Relaxed structures from a DFT study of an O vacancy near the interface of Al2O3 on Si(001)

They can include metastable forms and reference structures, such as a clean host or a free molecule. Learned potentials proposed many of the starting structures, and made any amorphous part.

A reaction's end (Al54H5O92Si104, charge +1), relaxed in r2SCAN:
255
Lattice="10.8885 0 0 0 10.8885 0 0.0498 0.3116 31.9149" pbc="T T T"
O 4.055 7.098 0.088
Si 0.248 5.295 0.496
Si 5.125 5.931 0.533
Si 6.012 10.422 0.496
Si 8.368 2.568 0.561
Si 2.579 3.206 0.642
Si 7.75 8.763 0.617
Si 10.693 0.415 0.684
Si 3.055 8.256 0.688
Si 6.87 1.327 1.842
Si 1.396 6.96 1.775
Si 6.829 6.975 1.821
Si 1.452 1.553 1.906
Si 9.591 4.155 1.854
Si 9.498 9.68 1.878
Si 4.113 4.341 1.957
Si 4.321 9.672 1.986
Si 5.524 2.842 3.127
Si 8.231 5.588 3.132
Si 0.053 8.306 3.149
Si 2.856 0.164 3.197
Si 8.221 0.128 3.335
Si 0.036 2.847 3.291
Si 2.72 5.659 3.281
Si 5.562 8.264 3.35
Si 6.878 4.217 4.507
Si 9.581 6.951 4.533
Si 1.439 9.676 4.512
Si 4.171 1.538 4.566
Si 1.405 4.243 4.61
Si 4.127 6.953 4.641
Si 9.593 1.494 4.651
Si 6.899 9.635 4.682
Si 0.099 0.122 5.931
Si 5.512 0.159 5.946
Si 2.794 2.876 5.932
Si 8.219 2.891 5.935
Si 0.046 5.609 5.934
Si 5.518 5.559 5.913
Si 2.774 8.34 5.937
Si 8.271 8.278 5.98
Si 1.443 1.497 7.294
Si 6.875 1.518 7.301
Si 4.162 4.223 7.285
Si 9.588 4.241 7.294
Si 6.874 6.919 7.298
Si 1.428 6.964 7.29
Si 4.144 9.684 7.294
Si 9.636 9.661 7.301
Si 8.263 0.148 8.632
Si 0.063 2.864 8.638
Si 5.51 2.877 8.649
Si 2.807 5.593 8.63
Si 5.512 8.31 8.637
Si 2.798 0.141 8.659
Si 8.243 5.585 8.665
Si 0.091 8.317 8.663
Si 4.155 1.511 9.994
Si 9.6 1.503 10.026
Si 1.433 4.234 9.98
Si 6.89 4.216 10.007
Si 4.167 6.94 10.009
Si 9.609 6.968 10.002
Si 1.446 9.667 10.026
Si 6.898 9.675 9.981
Si 5.562 0.183 11.32
Si 2.773 2.854 11.333
Si 0.083 5.606 11.337
Si 0.082 0.138 11.38
Si 8.221 2.858 11.388
Si 5.575 5.602 11.359
Si 2.792 8.281 11.37
Si 8.253 8.324 11.358
Si 4.198 4.19 12.624
Si 4.21 9.684 12.606
Si 1.415 1.522 12.737
Si 9.583 4.275 12.681
Si 6.947 6.953 12.748
Si 9.609 9.664 12.743
Si 6.88 1.496 12.789
Si 1.419 6.924 12.753
Si 10.886 2.931 14.048
Si 2.871 5.513 13.973
Si 5.568 8.382 13.986
Si 2.849 10.99 13.964
Si 8.277 0.14 14.141
Si 5.472 2.884 14.102
Si 10.904 8.267 14.131
Si 8.323 5.607 14.157
Si 4.193 6.984 15.217
Si 1.512 4.169 15.345
Si 1.464 9.676 15.312
Si 4.096 1.459 15.438
Si 6.826 4.308 15.448
Si 9.555 1.61 15.52
Si 6.951 9.595 15.48
Si 9.644 6.917 15.674
H 6.858 1.555 16.32
Si 0.529 0.582 16.446
Si 5.756 0.333 16.647
Si 2.215 2.267 16.584
Si 2.724 8.159 16.558
Si 0.602 5.798 16.733
Si 5.687 5.949 16.659
Si 7.841 2.723 16.849
Si 8.005 8.082 17
O 1.633 7.033 17.121
O 6.814 6.97 17.336
O 3.625 8.793 17.726
H 4.919 5.352 17.771
H 0.292 0.247 17.89
O 5.88 0.42 18.239
O 0.539 5.037 18.189
O 2.244 2.359 18.252
O 8.514 8.765 18.356
O 7.548 2.726 18.465
Al 1.088 3.629 19.295
O 8.854 0.539 19.45
Al 1.719 0.873 19.352
Al 7.13 0.967 19.387
Al 3.416 8.776 19.446
O 1.792 9.991 19.432
O 0.381 2.027 19.717
O 2.507 4.676 19.731
O 7.853 5.519 19.813
Al 1.186 6.067 19.763
O 5.489 4.681 19.914
O 5.256 7.714 19.867
Al 8.65 9.578 19.924
O 2.231 7.552 20.03
Al 6.248 6.283 20.109
O 10.69 7.188 20.09
Al 7.204 3.746 20.193
O 6.047 1.972 20.418
Al 0.84 8.747 20.426
O 4.371 9.94 20.416
O 7.015 10.27 20.449
O 0.143 4.69 20.513
O 2.932 1.299 20.577
Al 9.797 1.546 20.567
Al 4.632 0.769 20.689
Al 3.941 4.466 20.7
Al 9.143 6.464 20.663
O 10.21 9.653 20.764
Al 5.843 9.03 20.903
O 8.717 2.896 20.951
O 8.173 8.019 21.035
O 4.121 3.113 21.852
O 6.22 6.469 21.883
O 10.514 0.916 22.05
Al 2.665 2.095 22.146
O 6.833 3.956 22.084
O 3.487 5.599 22.055
Al 10.658 4.48 22.224
O 9.113 5.545 22.211
O 1.361 9.241 22.164
O 1.506 3.413 22.289
O 5.08 0.764 22.388
Al 5.766 2.493 22.44
Al 10.589 10.026 22.525
O 6.112 9.164 22.703
Al 8.344 3.103 22.832
Al 4.753 6.529 22.819
Al 8.206 8.368 22.818
O 7.37 1.65 23.013
Al 6.67 10.915 23.038
Al 2.271 4.796 23.058
Al 7.235 5.524 23.129
O 0.796 5.745 23.083
O 9.998 8.304 23.174
O 10.076 3.139 23.309
O 3.965 7.986 23.292
O 8.309 10.13 23.276
O 1.997 1.051 23.364
Al 2.422 8.8 23.457
Al 0.244 1.687 23.634
O 7.677 7.127 23.957
Al 10.906 7.053 24.022
O 5.493 5.579 24.087
O 5.351 2.765 24.201
O 7.995 4.304 24.273
Al 4.961 9.216 24.309
O 10.646 10.837 24.269
O 2.999 4.111 24.475
O 3.227 9.907 24.619
O 1.456 7.915 24.65
O 5.837 10.784 24.693
Al 4.745 4.247 24.851
Al 9.048 10.431 24.879
Al 2.133 0.479 25.112
Al 5.064 1.373 25.211
O 0.956 2.059 25.386
O 10.239 6.144 25.37
Al 8.849 5.043 25.59
Al 7.363 7.646 25.642
O 5.667 8.243 25.643
O 3.404 1.594 25.731
O 8.535 8.994 25.751
Al 2.255 3.177 25.915
O 8.515 0.569 26.228
Al 1.935 8.409 26.311
O 7.683 6.064 26.44
O 1.418 10.206 26.429
O 1.816 4.938 26.537
O 4.445 4.348 26.598
O 5.817 1.972 26.693
O 9.843 4.208 26.819
O 3.419 7.437 26.812
Al 0.242 5.712 26.951
Al 7.325 1.335 27.238
Al 3.33 5.703 27.154
O 0.741 7.491 27.241
Al 5.166 8.092 27.435
Al 8.188 9.713 27.41
O 7.194 8.253 27.701
Al 0.365 10.845 27.742
Al 4.666 2.847 27.769
O 2.665 2.898 27.803
Al 9.645 2.964 28.01
O 9.908 9.694 27.993
O 7.936 2.633 28.202
Al 7.569 6.549 28.175
O 10.574 1.496 28.349
O 5.6 6.507 28.269
O 7.03 10.85 28.272
O 4.644 9.423 28.368
O 9.391 6.852 28.537
Al 10.588 8.104 28.544
O 0.486 5.188 28.708
O 4.358 1.328 28.833
O 3.264 5.268 28.934
O 1.746 10.894 28.928
Al 2.632 1.507 28.986
O 5.557 3.75 29.026
Al 1.864 4.171 29.033
Al 5.408 10.735 29.145
O 7.922 5.194 29.298
Al 4.973 5.385 29.458
Al 7.249 3.611 29.561
Al 9.767 5.38 29.635
O 9.873 3.491 29.7
O 0.535 8.525 29.939
O 1.588 2.63 29.966
Al 10.784 2.027 30.201
Al 1.37 9.903 30.384
O 5.689 10.907 30.851
O 0.349 0.376 31.03
O 5.563 5.56 31.046
H 8.218 8.706 31.144
O 7.524 3.145 31.178
O 10.266 6.009 31.165
H 3.466 2.921 31.478
O 2.636 9.615 31.47
O 9.773 1.958 31.887
O 1.528 4.582 31.873

A reaction's end (Al54H5O92Si104, charge +1), relaxed in r2SCAN:
255
Lattice="10.8885 0 0 0 10.8885 0 0.0498 0.3116 31.9149" pbc="T T T"
O 4.076 7.108 0.075
Si 0.263 5.303 0.479
Si 5.142 5.939 0.527
Si 6.025 10.429 0.489
Si 8.378 2.572 0.559
Si 2.594 3.219 0.62
Si 7.765 8.773 0.606
Si 10.703 0.415 0.683
Si 3.073 8.262 0.677
Si 6.884 1.332 1.839
Si 9.612 4.16 1.842
Si 1.413 6.965 1.762
Si 6.849 6.983 1.811
Si 1.47 1.564 1.888
Si 4.126 4.35 1.944
Si 9.512 9.684 1.876
Si 4.336 9.679 1.978
Si 5.54 2.853 3.116
Si 8.254 5.597 3.12
Si 0.074 8.313 3.139
Si 2.876 0.177 3.185
Si 8.239 0.137 3.33
Si 0.058 2.855 3.28
Si 2.738 5.668 3.271
Si 5.582 8.273 3.341
Si 6.899 4.226 4.495
Si 9.603 6.959 4.523
Si 1.46 9.686 4.5
Si 4.192 1.55 4.555
Si 9.615 1.503 4.642
Si 1.426 4.252 4.601
Si 4.147 6.961 4.631
Si 6.92 9.644 4.676
Si 0.123 0.132 5.921
Si 5.536 0.175 5.934
Si 2.819 2.887 5.923
Si 8.241 2.901 5.924
Si 0.07 5.62 5.924
Si 5.542 5.57 5.903
Si 2.797 8.353 5.926
Si 8.296 8.289 5.97
Si 1.469 1.508 7.283
Si 6.9 1.53 7.296
Si 4.189 4.234 7.277
Si 9.61 4.253 7.281
Si 6.9 6.931 7.287
Si 1.452 6.976 7.282
Si 4.17 9.7 7.278
Si 9.663 9.671 7.293
Si 2.829 0.155 8.647
Si 8.292 0.159 8.625
Si 0.089 2.877 8.622
Si 5.539 2.893 8.646
Si 2.834 5.606 8.62
Si 5.541 8.331 8.618
Si 8.271 5.598 8.653
Si 0.119 8.329 8.658
Si 4.184 1.523 9.988
Si 9.633 1.517 10.012
Si 1.457 4.244 9.966
Si 6.921 4.236 10.002
Si 4.198 6.964 9.987
Si 9.636 6.976 9.996
Si 1.482 9.68 10.016
Si 6.929 9.684 9.973
Si 5.597 0.195 11.312
Si 2.794 2.867 11.321
Si 0.113 5.614 11.332
Si 5.608 5.642 11.34
Si 0.122 0.156 11.365
Si 8.26 2.874 11.376
Si 2.828 8.295 11.36
Si 8.281 8.329 11.356
Si 4.217 4.236 12.576
Si 4.249 9.694 12.6
Si 1.445 1.534 12.74
Si 9.622 4.281 12.682
Si 1.452 6.938 12.74
Si 9.649 9.679 12.717
Si 6.914 1.518 12.769
Si 6.976 6.97 12.766
Si 5.497 2.947 14.036
Si 2.903 5.53 13.965
Si 5.606 8.418 14.009
Si 2.894 11.002 13.958
Si 8.334 0.161 14.115
Si 0.023 2.931 14.066
Si 0.055 8.284 14.112
Si 8.344 5.591 14.163
Si 4.233 6.99 15.217
Si 1.562 4.164 15.344
Si 1.51 9.68 15.305
Si 4.185 1.498 15.37
Si 9.554 1.629 15.545
Si 6.869 4.257 15.462
Si 7.004 9.657 15.486
Si 9.684 6.919 15.64
Si 0.565 0.595 16.42
Si 6.092 0.681 16.456
Si 2.285 2.252 16.577
Si 5.747 5.947 16.635
Si 2.754 8.151 16.564
Si 0.629 5.792 16.719
Si 7.656 2.503 16.843
Si 8.061 8.097 16.965
O 1.654 7.027 17.119
O 6.865 6.992 17.294
H 4.992 5.388 17.779
O 3.628 8.767 17.755
H 0.367 0.254 17.875
O 5.709 0.567 18.181
O 0.55 5.034 18.184
H 5.1 1.31 18.326
O 2.297 2.313 18.261
O 8.59 8.745 18.336
O 7.452 2.683 18.528
Al 1.704 0.837 19.339
Al 1.086 3.613 19.278
O 1.789 9.958 19.441
O 8.831 0.539 19.476
Al 7.106 0.969 19.457
Al 3.418 8.715 19.465
O 0.376 2.015 19.694
O 2.499 4.647 19.74
O 7.834 5.537 19.797
Al 1.162 6.046 19.761
O 5.222 7.68 19.849
O 5.479 4.635 19.918
Al 8.657 9.568 19.89
Al 6.205 6.253 20.087
O 10.671 7.176 20.102
O 2.212 7.516 20.052
Al 7.248 3.786 20.162
O 6.967 10.196 20.283
Al 0.832 8.73 20.43
O 5.905 1.826 20.459
O 0.127 4.663 20.505
O 4.345 9.866 20.495
O 2.87 1.242 20.633
Al 9.8 1.547 20.563
Al 3.926 4.439 20.71
Al 9.115 6.486 20.663
O 10.201 9.646 20.763
Al 4.53 0.666 20.857
O 8.695 2.883 20.941
Al 5.864 8.97 20.895
O 8.143 8.035 21.039
O 4.08 3.089 21.869
O 6.197 6.468 21.865
O 10.505 0.918 22.051
O 6.81 3.938 22.059
O 3.474 5.587 22.057
Al 2.606 2.103 22.164
Al 10.639 4.478 22.218
O 9.083 5.537 22.193
O 1.351 9.234 22.169
O 1.466 3.423 22.309
Al 5.729 2.478 22.441
O 5.02 0.737 22.524
Al 10.585 10.025 22.522
O 6.136 9.173 22.695
Al 8.315 3.097 22.826
Al 4.737 6.523 22.816
Al 8.18 8.386 22.828
O 7.339 1.641 22.99
Al 2.248 4.803 23.067
Al 7.218 5.523 23.118
O 0.772 5.753 23.074
Al 6.652 10.912 23.118
O 9.976 8.308 23.176
O 10.045 3.134 23.305
O 3.966 7.992 23.29
O 8.3 10.145 23.297
O 1.968 1.051 23.382
Al 2.414 8.796 23.46
Al 0.218 1.687 23.651
O 7.657 7.126 23.951
Al 10.889 7.058 24.023
O 5.482 5.572 24.075
O 5.35 2.767 24.212
O 7.973 4.302 24.261
Al 4.942 9.209 24.335
O 10.642 10.832 24.272
O 2.987 4.105 24.473
O 1.448 7.909 24.649
O 3.215 9.902 24.627
O 5.839 10.762 24.758
Al 4.732 4.247 24.855
Al 9.053 10.421 24.895
Al 2.11 0.477 25.123
Al 5.043 1.369 25.215
O 0.932 2.064 25.397
O 10.22 6.138 25.364
Al 8.834 5.032 25.584
Al 7.351 7.635 25.645
O 5.652 8.22 25.648
O 3.384 1.592 25.735
O 8.523 8.984 25.756
Al 2.237 3.18 25.923
O 8.511 0.571 26.226
Al 1.921 8.402 26.314
O 7.669 6.051 26.436
O 1.398 10.198 26.43
O 1.802 4.943 26.521
O 4.429 4.35 26.601
O 5.802 1.972 26.694
O 9.829 4.199 26.813
O 3.403 7.433 26.819
Al 0.227 5.704 26.948
Al 7.312 1.33 27.234
Al 3.309 5.698 27.162
O 0.722 7.484 27.235
Al 5.153 8.082 27.443
Al 8.173 9.703 27.417
O 7.181 8.241 27.7
Al 4.653 2.846 27.772
O 2.651 2.905 27.811
Al 0.352 10.835 27.751
Al 9.635 2.956 28.008
O 9.892 9.685 27.996
O 7.925 2.625 28.202
Al 7.557 6.537 28.173
O 5.59 6.498 28.27
O 7.017 10.842 28.265
O 10.561 1.486 28.351
O 4.635 9.416 28.37
O 9.381 6.843 28.532
Al 10.577 8.095 28.545
O 0.48 5.182 28.703
O 4.345 1.323 28.83
O 3.252 5.267 28.943
O 1.74 10.889 28.923
Al 2.62 1.505 28.985
O 5.546 3.745 29.029
Al 1.852 4.172 29.073
Al 5.397 10.732 29.145
O 7.915 5.184 29.294
Al 4.963 5.38 29.463
Al 7.238 3.604 29.562
Al 9.758 5.372 29.632
O 9.871 3.486 29.695
O 0.539 8.52 29.928
O 1.578 2.617 29.975
Al 10.772 2.017 30.202
Al 1.372 9.897 30.382
O 5.697 10.916 30.845
O 0.346 0.365 31.026
O 5.574 5.56 31.041
H 8.236 8.719 31.133
O 7.529 3.144 31.177
O 10.27 6.013 31.153
H 3.483 2.943 31.451
O 2.649 9.616 31.455
O 1.547 4.597 31.833
O 9.78 1.956 31.882

A reaction's end (Al54H5O92Si104, charge +1), relaxed in HSE06:
255
Lattice="10.8885 0 0 0 10.8885 0 0.0498 0.3116 31.9149" pbc="T T T"
O 1.453 4.254 0.026
O 4.036 7.093 0.117
Si 0.231 5.289 0.523
Si 5.111 5.93 0.543
Si 6.003 10.418 0.513
Si 8.367 2.57 0.569
Si 10.686 0.432 0.694
Si 2.559 3.196 0.685
Si 3.035 8.248 0.712
Si 7.738 8.766 0.651
Si 6.867 1.327 1.85
Si 1.382 6.954 1.801
Si 6.811 6.976 1.841
Si 1.435 1.553 1.946
Si 9.572 4.157 1.877
Si 9.492 9.692 1.894
Si 4.109 4.34 1.973
Si 4.306 9.67 1.998
Si 5.521 2.841 3.139
Si 2.848 0.161 3.218
Si 8.215 5.591 3.151
Si 0.043 8.312 3.164
Si 8.214 0.135 3.348
Si 0.019 2.853 3.315
Si 2.716 5.658 3.298
Si 5.549 8.267 3.364
Si 6.868 4.217 4.523
Si 9.571 6.955 4.544
Si 1.431 9.675 4.529
Si 4.167 1.54 4.577
Si 1.398 4.245 4.625
Si 9.581 1.498 4.67
Si 4.118 6.955 4.656
Si 6.892 9.638 4.691
Si 0.093 0.125 5.941
Si 2.789 2.877 5.942
Si 0.04 5.615 5.942
Si 5.511 5.561 5.924
Si 5.507 0.162 5.954
Si 8.21 2.895 5.95
Si 2.767 8.342 5.951
Si 8.264 8.283 5.989
Si 1.439 1.499 7.301
Si 6.869 1.52 7.311
Si 4.157 4.225 7.293
Si 9.584 4.245 7.301
Si 6.87 6.921 7.305
Si 1.422 6.966 7.3
Si 4.14 9.688 7.301
Si 9.631 9.664 7.308
Si 8.261 0.152 8.636
Si 0.061 2.867 8.642
Si 2.804 5.597 8.634
Si 5.51 8.314 8.639
Si 2.797 0.144 8.664
Si 5.506 2.881 8.656
Si 8.241 5.589 8.669
Si 0.087 8.322 8.669
Si 4.153 1.515 9.998
Si 9.599 1.507 10.027
Si 1.433 4.237 9.98
Si 6.888 4.22 10.009
Si 4.166 6.943 10.01
Si 9.607 6.971 10.004
Si 1.446 9.671 10.028
Si 6.897 9.677 9.98
Si 5.565 0.186 11.317
Si 2.772 2.86 11.333
Si 0.086 5.61 11.334
Si 0.084 0.143 11.378
Si 8.221 2.863 11.386
Si 5.574 5.607 11.358
Si 2.794 8.286 11.368
Si 8.251 8.327 11.355
Si 4.199 4.196 12.622
Si 4.215 9.688 12.601
Si 1.415 1.527 12.735
Si 9.587 4.279 12.672
Si 1.424 6.928 12.748
Si 6.949 6.956 12.745
Si 9.609 9.668 12.733
Si 6.88 1.5 12.783
Si 10.887 2.936 14.041
Si 2.876 5.52 13.971
Si 5.572 8.386 13.981
Si 2.857 10.999 13.954
Si 8.28 0.144 14.129
Si 5.476 2.89 14.095
Si 8.332 5.613 14.147
Si 10.906 8.272 14.115
Si 4.204 6.984 15.218
Si 1.51 4.175 15.335
Si 1.47 9.679 15.286
Si 4.102 1.467 15.427
Si 6.839 4.309 15.431
Si 9.559 1.61 15.503
Si 6.96 9.6 15.467
Si 9.653 6.926 15.66
H 6.862 1.562 16.275
Si 0.541 0.588 16.418
Si 2.725 8.166 16.539
Si 5.77 0.343 16.63
Si 2.216 2.275 16.566
Si 5.712 5.951 16.648
Si 0.606 5.806 16.725
Si 7.846 2.717 16.831
Si 8.021 8.092 16.987
O 1.632 7.044 17.091
O 6.841 6.973 17.301
O 3.594 8.821 17.716
H 4.968 5.343 17.77
H 0.31 0.255 17.864
O 5.899 0.434 18.217
O 2.227 2.367 18.233
O 0.552 5.056 18.188
O 8.525 8.771 18.345
O 7.565 2.717 18.444
Al 1.714 0.892 19.346
Al 1.095 3.638 19.292
Al 7.143 0.971 19.373
Al 3.335 8.847 19.422
O 1.769 10.009 19.445
O 8.86 0.533 19.453
O 0.38 2.037 19.715
O 2.512 4.681 19.735
O 7.859 5.507 19.822
Al 1.186 6.07 19.761
O 5.496 4.68 19.919
O 5.302 7.705 19.864
Al 8.643 9.571 19.92
O 2.213 7.572 20.013
Al 6.263 6.278 20.127
O 10.687 7.179 20.103
Al 7.203 3.741 20.197
O 6.055 1.976 20.399
Al 0.818 8.738 20.441
O 4.367 9.949 20.378
O 7.012 10.271 20.437
O 0.152 4.687 20.511
O 2.943 1.309 20.557
Al 9.799 1.544 20.564
Al 4.643 0.776 20.666
Al 3.947 4.469 20.702
Al 9.142 6.457 20.671
O 10.197 9.643 20.772
O 8.713 2.887 20.945
Al 5.831 9.034 20.878
O 8.178 8.009 21.034
O 4.125 3.11 21.848
O 6.228 6.454 21.898
O 10.519 0.907 22.04
Al 2.675 2.086 22.136
O 6.838 3.948 22.086
O 3.494 5.595 22.06
Al 10.663 4.475 22.22
O 9.121 5.537 22.214
O 1.352 9.227 22.169
O 1.514 3.402 22.292
O 5.081 0.766 22.364
Al 5.77 2.487 22.434
Al 10.581 10.022 22.528
O 6.095 9.165 22.682
Al 8.345 3.096 22.823
Al 4.761 6.526 22.824
Al 8.208 8.357 22.812
O 7.368 1.643 23.004
Al 6.663 10.907 23.017
Al 2.276 4.787 23.053
Al 7.237 5.515 23.136
O 0.802 5.735 23.082
O 9.997 8.299 23.183
O 2 1.038 23.348
O 10.079 3.128 23.292
O 3.962 7.977 23.297
O 8.3 10.119 23.268
Al 2.418 8.789 23.459
Al 0.253 1.681 23.618
Al 10.908 7.043 24.019
O 7.677 7.123 23.957
O 5.497 5.572 24.091
O 5.353 2.76 24.195
O 8.007 4.299 24.271
Al 4.957 9.212 24.299
O 10.631 10.842 24.262
O 3 4.122 24.483
O 3.221 9.897 24.613
O 1.456 7.906 24.651
O 5.827 10.781 24.67
Al 4.748 4.239 24.846
Al 9.037 10.425 24.87
Al 2.135 0.474 25.101
Al 5.071 1.369 25.203
O 0.972 2.051 25.368
O 10.255 6.129 25.369
Al 8.858 5.041 25.588
Al 7.362 7.646 25.641
O 5.668 8.247 25.64
O 3.411 1.586 25.708
O 8.535 8.989 25.742
Al 2.275 3.159 25.904
O 8.494 0.547 26.228
Al 1.936 8.404 26.309
O 7.696 6.066 26.435
O 1.425 10.205 26.433
O 4.457 4.341 26.593
O 1.827 4.911 26.576
O 5.818 1.96 26.692
O 9.844 4.202 26.818
O 3.421 7.433 26.811
Al 0.246 5.705 26.954
Al 7.323 1.325 27.248
Al 3.351 5.698 27.15
O 0.744 7.485 27.241
Al 5.175 8.092 27.434
Al 8.191 9.716 27.395
O 7.199 8.249 27.686
Al 4.681 2.842 27.773
O 2.693 2.874 27.785
Al 0.375 10.842 27.75
Al 9.647 2.964 28.014
O 9.911 9.696 27.973
O 7.94 2.626 28.203
Al 7.579 6.548 28.168
O 10.582 1.498 28.348
O 5.608 6.505 28.264
O 7.036 10.842 28.282
O 4.662 9.414 28.378
O 9.394 6.856 28.546
Al 10.586 8.109 28.534
O 0.483 5.186 28.706
O 4.371 1.325 28.846
O 3.279 5.257 28.92
O 1.752 10.904 28.939
Al 2.647 1.51 28.991
O 5.572 3.75 29.027
Al 1.873 4.167 28.957
Al 5.419 10.726 29.16
O 7.93 5.194 29.292
Al 4.982 5.383 29.456
Al 7.264 3.611 29.564
Al 9.774 5.382 29.64
O 9.872 3.489 29.7
O 1.6 2.654 29.938
O 0.519 8.558 29.923
Al 10.803 2.042 30.2
Al 1.365 9.915 30.396
O 5.692 10.894 30.867
O 0.363 0.403 31.045
O 5.545 5.574 31.049
O 7.529 3.157 31.185
O 10.272 5.995 31.175
H 8.212 8.706 31.184
H 3.421 2.895 31.515
O 2.607 9.6 31.496
O 9.777 1.973 31.897
